Relaxed point defects in CaIr2Si (Cmcm)

Each is one defect in a periodic cell, named by the atoms that it adds and removes. Nearby atoms may have rearranged, and its site needn't be the most stable one. Unless it was free, the lattice is the bulk crystal's, which may come from another functional.

One interstitial He atom (Ca4HeIr8Si4), relaxed in r2SCAN with the lattice free:
17
Lattice="-1.7198 -5.273 0.1807 -7.124 0.0908 0.0911 -17.7259 0.4389 -7.3528" pbc="T T T"
He -23.535 0.446 -7.272
Ir -22.708 -1.994 -6.495
Ir -19.961 -1.61 -6.213
Ca -19.884 -4.438 -5.78
Si -17.803 -2.155 -5.428
Ca -15.99 -4.521 -5.191
Si -14.299 -1.978 -4.47
Ir -16.377 -0.867 -3.991
Ir -12.204 -1.112 -3.615
Ir -10.882 -3.664 -3.513
Ir -13.831 -3.827 -3.044
Si -8.775 -2.808 -2.666
Ca -7.114 -0.271 -1.934
Si -5.258 -2.626 -1.714
Ca -10.367 -0.212 -1.214
Ir -10.216 -3.066 -0.835
Ir -7.454 -2.725 -0.544
